Relaxed structures from a DFT study of gaseous PtI; name: platinum monoiodide

They can include metastable forms and fragments. An ion may have rearranged or come apart. Learned potentials proposed many of the starting structures.

The neutral form of PtI (1 I and 1 Pt atoms, doublet), relaxed in ωB97X-D3(BJ):
2
pbc="F F F"
Pt 1.228 -0.027 0.193
I -1.228 0.027 -0.193

The cation of PtI (1 I and 1 Pt atoms, charge +1, triplet), relaxed in ωB97X-D3(BJ):
2
pbc="F F F"
Pt 1.203 -0.013 0.196
I -1.203 0.013 -0.196

The anion of PtI (1 I and 1 Pt atoms, charge -1, singlet), relaxed in ωB97X-D3(BJ):
2
pbc="F F F"
Pt 1.217 0 0.187
I -1.217 0 -0.187
